Relaxed structures: Pm-3m Cu3Au(110) on I4/mcm Nb5Ge3(110)

4 cells of Cu3Au(110) on 2 of Nb5Ge3(110), with [1-10] along [001]; the film is strained by −2.8% and −3.6% in the plane and +3.7% along its normal. The learned potential PET-MAD placed the film on the substrate, for up to three pairs of terminations. DFT then relaxed up to 6 Å on each side of the interface, with the rest of the substrate held and the rest of the film rigid, and the same atoms of each slab alone.

The interface (20 Au, 60 Cu, 24 Ge and 40 Nb atoms), relaxed in r2SCAN+rVV10:
144
Lattice="5.123 0 0 0 14.3709 0 0 0 40.32" pbc="T T F"
Ge 1.284 0.003 6.631
Ge 3.842 0.001 6.636
Ge 1.28 7.186 6.636
Ge 3.845 7.188 6.631
Nb 2.566 2.117 7.689
Nb 2.567 5.07 7.689
Nb 0.004 9.303 7.689
Nb 0.006 12.255 7.689
Ge 0.002 3.591 7.754
Ge 2.563 10.777 7.754
Nb 0.001 1.068 8.788
Nb 0.004 6.114 8.787
Nb 2.563 8.253 8.788
Nb 2.565 13.3 8.787
Ge 2.558 1.217 10.198
Nb 1.269 3.594 10.18
Nb 3.849 3.592 10.181
Ge 2.56 5.97 10.2
Ge 5.12 8.403 10.198
Nb 1.288 10.778 10.181
Nb 3.831 10.779 10.18
Ge 5.121 13.155 10.2
Nb 5.121 1.051 11.655
Nb 5.122 6.137 11.654
Nb 2.559 8.236 11.655
Nb 2.56 13.322 11.654
Ge 0 3.593 12.571
Ge 2.562 10.778 12.571
Nb 2.562 2.142 12.735
Nb 2.562 5.044 12.735
Nb 0 9.327 12.735
Nb 0 12.229 12.735
Ge 1.281 0 13.787
Ge 3.842 0 13.787
Ge 1.281 7.185 13.787
Ge 3.842 7.185 13.787
Nb 5.122 2.126 14.835
Nb 0 5.059 14.835
Nb 2.561 9.315 14.836
Nb 2.561 12.241 14.836
Ge 2.561 3.593 14.993
Ge 5.122 10.778 14.996
Nb 2.561 1.048 15.952
Nb 2.561 6.137 15.952
Nb 5.122 8.233 15.953
Nb 5.122 13.323 15.953
Ge 5.122 1.228 17.382
Nb 1.283 3.593 17.354
Nb 3.839 3.593 17.354
Ge 5.122 5.958 17.383
Ge 2.56 8.409 17.38
Nb 1.277 10.778 17.364
Nb 3.844 10.778 17.363
Ge 2.56 13.148 17.38
Nb 5.122 8.183 18.85
Nb 5.122 13.373 18.85
Nb 2.561 1.003 18.853
Nb 2.561 6.182 18.853
Ge 2.56 3.593 19.717
Ge 5.121 10.778 19.733
Nb 5.122 2.103 19.881
Nb 0 5.083 19.881
Nb 2.56 9.258 19.882
Nb 2.56 12.299 19.882
Cu 1.299 7.191 21.141
Cu 3.821 7.191 21.141
Cu 1.299 14.365 21.141
Cu 3.821 14.365 21.141
Cu 1.335 3.593 21.748
Cu 3.786 3.593 21.746
Cu 1.338 10.778 21.737
Cu 3.78 10.778 21.737
Cu 2.559 1.603 22.732
Cu 2.559 5.582 22.732
Cu 2.559 8.802 22.741
Au 5.12 8.838 22.742
Au 5.12 12.719 22.743
Cu 2.559 12.755 22.741
Au 5.121 1.649 22.76
Au 5.121 5.537 22.76
Cu 1.261 3.593 24.172
Cu 3.852 3.593 24.169
Cu 1.276 7.188 24.246
Cu 3.841 7.188 24.246
Cu 1.25 10.778 24.17
Cu 3.868 10.778 24.171
Cu 1.275 14.368 24.246
Cu 3.841 14.368 24.245
Au 2.558 1.812 25.538
Cu 5.119 1.814 25.537
Au 2.558 5.374 25.538
Cu 5.119 5.372 25.537
Au 2.558 9.003 25.54
Cu 5.12 8.999 25.534
Au 2.558 12.553 25.54
Cu 5.12 12.557 25.534
Cu 1.277 0 26.91
Cu 3.839 0 26.91
Cu 1.277 3.593 26.91
Cu 3.839 3.593 26.91
Cu 1.277 7.185 26.91
Cu 3.839 7.185 26.91
Cu 1.277 10.778 26.91
Cu 3.839 10.778 26.91
Cu 2.558 1.796 28.276
Au 5.12 1.796 28.276
Cu 2.558 5.389 28.276
Au 5.12 5.389 28.276
Cu 2.558 8.982 28.276
Au 5.12 8.982 28.276
Cu 2.558 12.575 28.276
Au 5.12 12.575 28.276
Cu 1.277 0 29.629
Cu 3.841 -0.001 29.635
Cu 1.277 3.593 29.629
Cu 3.841 3.591 29.635
Cu 1.277 7.186 29.629
Cu 3.841 7.184 29.635
Cu 1.277 10.778 29.629
Cu 3.841 10.777 29.635
Au 2.556 1.796 30.976
Cu 5.119 1.796 30.988
Au 2.556 5.389 30.976
Cu 5.119 5.388 30.988
Au 2.556 8.982 30.976
Cu 5.119 8.981 30.988
Au 2.556 12.575 30.976
Cu 5.119 12.574 30.988
Cu 3.85 0 32.385
Cu 1.27 3.591 32.388
Cu 3.85 3.592 32.385
Cu 1.27 7.184 32.388
Cu 3.85 7.185 32.385
Cu 1.27 10.777 32.388
Cu 3.85 10.778 32.385
Cu 1.27 14.369 32.388
Cu 2.561 1.796 33.603
Cu 2.561 5.389 33.603
Cu 2.561 8.982 33.603
Cu 2.561 12.574 33.603
Au 5.121 1.798 33.743
Au 5.121 5.391 33.743
Au 5.121 8.984 33.743
Au 5.121 12.576 33.743

The strained slab of Pm-3m Cu3Au(110) alone (20 Au and 60 Cu atoms), relaxed in r2SCAN+rVV10:
80
Lattice="5.123 0 0 0 14.3709 0 0 0 25.6" pbc="T T F"
Cu 1.357 -0.001 6.695
Cu 3.756 -0.001 6.696
Cu 1.357 3.593 6.696
Cu 3.756 3.593 6.696
Cu 1.357 7.188 6.696
Cu 3.756 7.188 6.696
Cu 1.357 10.777 6.694
Cu 3.757 10.777 6.694
Cu 2.556 1.796 7.909
Au 5.118 1.796 7.863
Cu 2.556 5.39 7.908
Au 5.118 5.39 7.862
Cu 2.556 8.983 7.911
Au 5.118 8.983 7.866
Cu 2.557 12.573 7.909
Au 5.118 12.574 7.863
Cu 1.266 0 9.3
Cu 3.849 0 9.301
Cu 1.264 3.593 9.3
Cu 3.848 3.593 9.3
Cu 1.264 7.185 9.302
Cu 3.848 7.185 9.302
Cu 1.264 10.779 9.302
Cu 3.848 10.779 9.302
Au 2.556 1.797 10.648
Cu 5.118 1.797 10.641
Au 2.556 5.389 10.648
Cu 5.118 5.389 10.641
Au 2.556 8.982 10.648
Cu 5.118 8.982 10.642
Au 2.556 12.575 10.648
Cu 5.118 12.575 10.642
Cu 1.275 0.001 12.022
Cu 3.837 0.001 12.022
Cu 1.275 3.593 12.022
Cu 3.837 3.593 12.022
Cu 1.275 7.186 12.022
Cu 3.837 7.186 12.022
Cu 1.275 10.779 12.022
Cu 3.837 10.779 12.022
Cu 2.556 1.797 13.388
Au 5.117 1.797 13.388
Cu 2.556 5.39 13.388
Au 5.117 5.39 13.388
Cu 2.556 8.982 13.388
Au 5.117 8.982 13.388
Cu 2.556 12.575 13.388
Au 5.117 12.575 13.388
Cu 1.275 0.001 14.741
Cu 3.838 -0.001 14.748
Cu 1.275 3.593 14.741
Cu 3.838 3.592 14.748
Cu 1.275 7.186 14.741
Cu 3.838 7.185 14.748
Cu 1.275 10.779 14.741
Cu 3.838 10.777 14.748
Au 2.554 1.797 16.088
Cu 5.117 1.796 16.101
Au 2.554 5.39 16.088
Cu 5.117 5.389 16.101
Au 2.554 8.983 16.088
Cu 5.117 8.982 16.101
Au 2.554 12.575 16.088
Cu 5.117 12.575 16.101
Cu 1.268 -0.001 17.501
Cu 3.847 0 17.497
Cu 1.268 3.592 17.501
Cu 3.847 3.593 17.497
Cu 1.268 7.184 17.501
Cu 3.847 7.185 17.497
Cu 1.268 10.777 17.501
Cu 3.847 10.778 17.497
Cu 2.558 1.797 18.716
Cu 2.558 5.389 18.716
Cu 2.558 8.982 18.716
Cu 2.558 12.575 18.716
Au 5.118 1.799 18.856
Au 5.118 5.391 18.856
Au 5.118 8.984 18.856
Au 5.118 12.577 18.856

The interface (20 Au, 60 Cu, 24 Ge and 40 Nb atoms), relaxed in r2SCAN+rVV10:
144
Lattice="5.123 0 0 0 14.3709 0 0 0 40.32" pbc="T T F"
Ge 1.284 0.003 6.638
Ge 3.842 0.001 6.643
Ge 1.28 7.186 6.643
Ge 3.845 7.188 6.638
Nb 2.566 2.117 7.695
Nb 2.567 5.07 7.696
Nb 0.004 9.303 7.695
Nb 0.006 12.255 7.696
Ge 0.002 3.591 7.761
Ge 2.563 10.777 7.761
Nb 0.001 1.068 8.795
Nb 0.004 6.114 8.794
Nb 2.563 8.253 8.795
Nb 2.565 13.3 8.794
Ge 2.558 1.217 10.204
Nb 1.269 3.594 10.187
Nb 3.849 3.592 10.187
Ge 2.56 5.97 10.206
Ge 5.12 8.403 10.204
Nb 1.288 10.778 10.187
Nb 3.831 10.779 10.187
Ge 5.121 13.155 10.206
Nb 5.121 1.051 11.661
Nb 5.122 6.137 11.661
Nb 2.559 8.236 11.661
Nb 2.56 13.322 11.661
Ge 0 3.593 12.577
Ge 2.562 10.778 12.577
Nb 2.562 2.142 12.742
Nb 2.562 5.044 12.742
Nb 0 9.327 12.742
Nb 0 12.229 12.742
Ge 1.281 0 13.793
Ge 3.842 0 13.793
Ge 1.281 7.185 13.793
Ge 3.842 7.185 13.793
Nb 0.001 2.129 14.843
Nb 0.001 5.056 14.843
Nb 2.56 9.315 14.843
Nb 2.56 12.242 14.843
Ge 2.569 3.593 15.002
Ge 5.114 10.778 15.002
Nb 2.56 1.05 15.955
Nb 2.561 6.136 15.956
Nb 0 8.235 15.956
Nb 0 13.322 15.956
Ge 5.108 1.222 17.384
Nb 1.264 3.593 17.353
Nb 3.825 3.593 17.382
Ge 5.108 5.964 17.383
Ge 2.575 8.408 17.384
Nb 1.296 10.779 17.354
Nb 3.858 10.779 17.382
Ge 2.575 13.15 17.383
Nb 2.523 0.998 18.865
Nb 2.523 6.188 18.865
Nb 0.037 8.183 18.865
Nb 0.036 13.374 18.866
Ge 2.485 3.592 19.726
Ge 0.074 10.778 19.726
Nb 0.045 2.089 19.872
Nb 0.047 5.099 19.87
Nb 2.514 9.274 19.872
Nb 2.513 12.284 19.87
Cu 1.279 0 21.307
Au 3.841 0.001 21.294
Cu 1.28 7.186 21.307
Au 3.841 7.185 21.293
Cu 1.283 3.598 21.818
Cu 1.276 10.783 21.818
Au 3.84 3.598 21.872
Au 3.842 10.784 21.872
Cu 0.018 1.662 22.904
Cu 2.558 1.661 22.933
Cu 0.018 5.53 22.909
Cu 2.558 5.532 22.939
Cu 0.001 8.845 22.93
Cu 2.541 8.848 22.904
Cu 0 12.717 22.938
Cu 2.539 12.716 22.909
Cu 3.84 0.006 24.331
Cu 3.84 7.192 24.332
Au 1.278 0.006 24.381
Au 1.292 3.596 24.355
Cu 3.848 3.598 24.419
Au 1.279 7.192 24.38
Au 1.263 10.781 24.355
Cu 3.83 10.78 24.418
Cu 2.561 1.797 25.721
Cu 5.121 1.802 25.717
Cu 2.561 5.397 25.72
Cu 5.121 5.394 25.716
Cu 2.557 8.987 25.718
Cu 5.117 8.982 25.721
Cu 2.557 12.578 25.716
Cu 5.117 12.583 25.718
Cu 1.278 0.004 27.086
Au 3.839 0.004 27.086
Cu 1.278 3.597 27.086
Au 3.839 3.597 27.086
Cu 1.278 7.19 27.086
Au 3.839 7.19 27.086
Cu 1.278 10.783 27.086
Au 3.839 10.783 27.086
Cu 2.559 1.801 28.453
Cu 5.12 1.801 28.453
Cu 2.559 5.394 28.453
Cu 5.12 5.394 28.453
Cu 2.559 8.986 28.453
Cu 5.12 8.986 28.453
Cu 2.559 12.579 28.453
Cu 5.12 12.579 28.453
Au 1.28 0.004 29.799
Cu 3.84 0.006 29.812
Au 1.28 3.597 29.799
Cu 3.84 3.599 29.812
Au 1.28 7.189 29.799
Cu 3.84 7.192 29.812
Au 1.28 10.782 29.799
Cu 3.84 10.784 29.812
Cu 2.57 1.801 31.149
Cu 5.109 1.801 31.146
Cu 2.57 5.393 31.149
Cu 5.109 5.394 31.146
Cu 2.57 8.986 31.149
Cu 5.109 8.986 31.146
Cu 2.57 12.579 31.149
Cu 5.109 12.579 31.146
Cu 1.279 0.005 32.528
Cu 1.279 3.597 32.528
Cu 1.279 7.19 32.528
Cu 1.279 10.783 32.528
Au 3.841 0.004 32.577
Au 3.841 3.596 32.577
Au 3.841 7.189 32.577
Au 3.841 10.782 32.577
Cu 0.081 1.8 33.728
Cu 2.478 1.801 33.728
Cu 0.081 5.393 33.728
Cu 2.478 5.393 33.728
Cu 0.081 8.986 33.728
Cu 2.478 8.986 33.728
Cu 0.081 12.578 33.728
Cu 2.478 12.579 33.728

The strained slab of Pm-3m Cu3Au(110) alone (20 Au and 60 Cu atoms), relaxed in r2SCAN+rVV10:
80
Lattice="5.123 0 0 0 14.3709 0 0 0 25.6" pbc="T T F"
Au 3.837 0.007 6.726
Au 3.837 3.599 6.726
Au 3.837 7.192 6.726
Au 3.837 10.785 6.726
Cu 1.276 0.007 6.837
Cu 1.276 3.599 6.837
Cu 1.276 7.192 6.837
Cu 1.276 10.785 6.837
Cu 2.556 1.803 8.063
Cu 5.118 1.803 8.063
Cu 2.556 5.396 8.063
Cu 5.118 5.396 8.063
Cu 2.556 8.988 8.063
Cu 5.118 8.988 8.063
Cu 2.556 12.581 8.063
Cu 5.118 12.581 8.063
Au 1.276 0.007 9.491
Cu 3.837 0.007 9.479
Au 1.276 3.599 9.491
Cu 3.837 3.599 9.479
Au 1.276 7.192 9.491
Cu 3.837 7.192 9.479
Au 1.276 10.785 9.491
Cu 3.837 10.785 9.479
Cu 2.565 1.803 10.829
Cu 5.109 1.803 10.829
Cu 2.565 5.396 10.829
Cu 5.109 5.396 10.829
Cu 2.565 8.989 10.829
Cu 5.109 8.988 10.829
Cu 2.565 12.581 10.829
Cu 5.109 12.581 10.829
Cu 1.275 0.007 12.216
Au 3.837 0.007 12.216
Cu 1.275 3.6 12.216
Au 3.837 3.6 12.216
Cu 1.275 7.192 12.216
Au 3.837 7.192 12.216
Cu 1.275 10.785 12.216
Au 3.837 10.785 12.216
Cu 2.556 1.803 13.582
Cu 5.118 1.803 13.582
Cu 2.556 5.396 13.582
Cu 5.118 5.396 13.582
Cu 2.556 8.989 13.582
Cu 5.118 8.989 13.582
Cu 2.556 12.581 13.582
Cu 5.118 12.581 13.582
Au 1.277 0.006 14.929
Cu 3.838 0.009 14.942
Au 1.277 3.599 14.929
Cu 3.838 3.601 14.942
Au 1.277 7.192 14.929
Cu 3.838 7.194 14.942
Au 1.277 10.785 14.929
Cu 3.838 10.787 14.942
Cu 2.567 1.803 16.279
Cu 5.107 1.803 16.276
Cu 2.567 5.396 16.279
Cu 5.107 5.396 16.276
Cu 2.567 8.988 16.279
Cu 5.107 8.988 16.276
Cu 2.567 12.581 16.279
Cu 5.107 12.581 16.276
Cu 1.276 0.007 17.658
Au 3.838 0.006 17.707
Cu 1.276 3.6 17.658
Au 3.838 3.599 17.707
Cu 1.276 7.192 17.658
Au 3.838 7.191 17.707
Cu 1.276 10.785 17.658
Au 3.838 10.784 17.707
Cu 0.079 1.803 18.858
Cu 2.475 1.803 18.858
Cu 0.079 5.395 18.858
Cu 2.475 5.396 18.858
Cu 0.079 8.988 18.858
Cu 2.475 8.988 18.858
Cu 0.079 12.581 18.858
Cu 2.475 12.581 18.858

The interface (20 Au, 60 Cu, 24 Ge and 40 Nb atoms), relaxed in r2SCAN+rVV10:
144
Lattice="5.123 0 0 0 14.3709 0 0 0 40.96" pbc="T T F"
Ge 3.84 -0.001 6.782
Ge 1.279 7.185 6.782
Nb 2.54 2.125 7.732
Nb 2.589 5.061 7.736
Nb 5.102 9.311 7.732
Nb 0.028 12.246 7.736
Ge 0.008 3.591 7.755
Ge 2.57 10.777 7.755
Nb 0.08 1.058 8.811
Nb 5.054 6.125 8.81
Nb 2.642 8.244 8.811
Nb 2.493 13.31 8.81
Ge 2.595 1.219 10.223
Nb 1.274 3.585 10.184
Nb 3.851 3.6 10.179
Ge 2.528 5.967 10.224
Ge 0.034 8.404 10.223
Nb 1.29 10.786 10.179
Nb 3.835 10.771 10.184
Ge 5.09 13.152 10.224
Nb 0.005 1.053 11.66
Nb 5.115 6.134 11.66
Nb 2.567 8.239 11.66
Nb 2.554 13.319 11.66
Ge 0 3.593 12.584
Ge 2.562 10.778 12.584
Nb 2.562 2.142 12.749
Nb 2.562 5.044 12.749
Nb 0 9.327 12.749
Nb 0 12.229 12.749
Ge 1.281 0 13.8
Ge 3.842 0 13.8
Ge 1.281 7.185 13.8
Ge 3.842 7.185 13.8
Nb 0 2.142 14.851
Nb 0 5.044 14.851
Nb 2.562 9.327 14.851
Nb 2.562 12.229 14.851
Ge 2.562 3.593 15.016
Ge 0 10.778 15.016
Nb 2.57 1.033 15.96
Nb 2.557 6.141 15.953
Nb 0.004 8.229 15.967
Nb 5.116 13.324 15.956
Ge 0.036 1.228 17.373
Nb 1.295 3.617 17.393
Nb 3.851 3.603 17.386
Ge 5.115 5.969 17.439
Ge 2.578 8.405 17.372
Nb 1.271 10.759 17.395
Nb 3.844 10.773 17.394
Ge 2.523 13.116 17.442
Nb 2.63 1.046 18.774
Nb 2.543 6.162 18.828
Nb 5.048 13.316 18.809
Nb 0.029 8.226 18.858
Nb 0.014 2.18 19.832
Ge 2.588 3.515 19.801
Nb 2.563 9.343 19.831
Ge 0.017 10.822 19.837
Nb 0.028 5.056 19.981
Nb 2.545 12.221 20.025
Ge 1.205 0.077 20.797
Cu 3.86 0.124 21.079
Ge 3.887 7.354 21.059
Cu 1.275 7.338 21.16
Cu 2.621 5.339 21.331
Cu 1.348 10.335 21.928
Cu 3.929 10.36 21.899
Cu 1.376 3.316 22.014
Cu 3.934 3.286 21.998
Cu 2.265 13.745 22.644
Au 0.107 5.386 22.914
Au 0.143 1.253 23.061
Cu 2.643 8.485 23.102
Au 0.077 8.424 23.215
Au 0.107 12.251 23.216
Cu 2.72 1.583 23.321
Cu 2.711 11.711 23.41
Cu 2.663 4.927 23.573
Cu 1.322 3.173 24.614
Cu 4.032 3.197 24.605
Cu 1.315 10.241 24.645
Cu 3.861 13.95 24.6
Cu 1.386 6.746 24.712
Cu 3.949 6.739 24.737
Cu 4.018 10.235 24.686
Cu 1.27 13.957 24.817
Cu 0.074 1.398 25.977
Au 2.653 1.386 26.017
Cu 0.104 4.942 25.977
Cu 0.098 8.503 26.043
Au 2.655 8.541 26.026
Cu 0.079 12.103 26.004
Au 2.649 12.1 26.016
Au 2.663 4.919 26.093
Cu 1.373 3.144 27.398
Cu 3.935 3.144 27.398
Cu 1.373 6.737 27.398
Cu 3.935 6.737 27.398
Cu 1.373 10.33 27.398
Cu 3.935 10.33 27.398
Cu 1.373 13.922 27.398
Cu 3.935 13.922 27.398
Au 0.093 1.348 28.764
Cu 2.654 1.348 28.764
Au 0.093 4.941 28.764
Cu 2.654 4.941 28.764
Au 0.093 8.533 28.764
Cu 2.654 8.533 28.764
Au 0.093 12.126 28.764
Cu 2.654 12.126 28.764
Cu 1.373 3.144 30.117
Cu 3.937 3.143 30.123
Cu 1.373 6.737 30.117
Cu 3.937 6.736 30.123
Cu 1.373 10.33 30.117
Cu 3.937 10.328 30.123
Cu 1.373 13.922 30.117
Cu 3.937 13.921 30.123
Cu 0.092 1.347 31.476
Au 2.652 1.348 31.464
Cu 0.092 4.94 31.476
Au 2.652 4.941 31.464
Cu 0.092 8.533 31.476
Au 2.652 8.533 31.464
Cu 0.092 12.125 31.476
Au 2.652 12.126 31.464
Cu 1.366 3.142 32.876
Cu 3.946 3.144 32.873
Cu 1.366 6.735 32.876
Cu 3.946 6.736 32.873
Cu 1.366 10.328 32.876
Cu 3.946 10.329 32.873
Cu 1.366 13.921 32.876
Cu 3.946 13.922 32.873
Cu 2.657 1.347 34.091
Cu 2.657 4.94 34.091
Cu 2.657 8.533 34.091
Cu 2.657 12.126 34.091
Au 0.094 1.349 34.231
Au 0.094 4.942 34.231
Au 0.094 8.535 34.231
Au 0.094 12.128 34.231
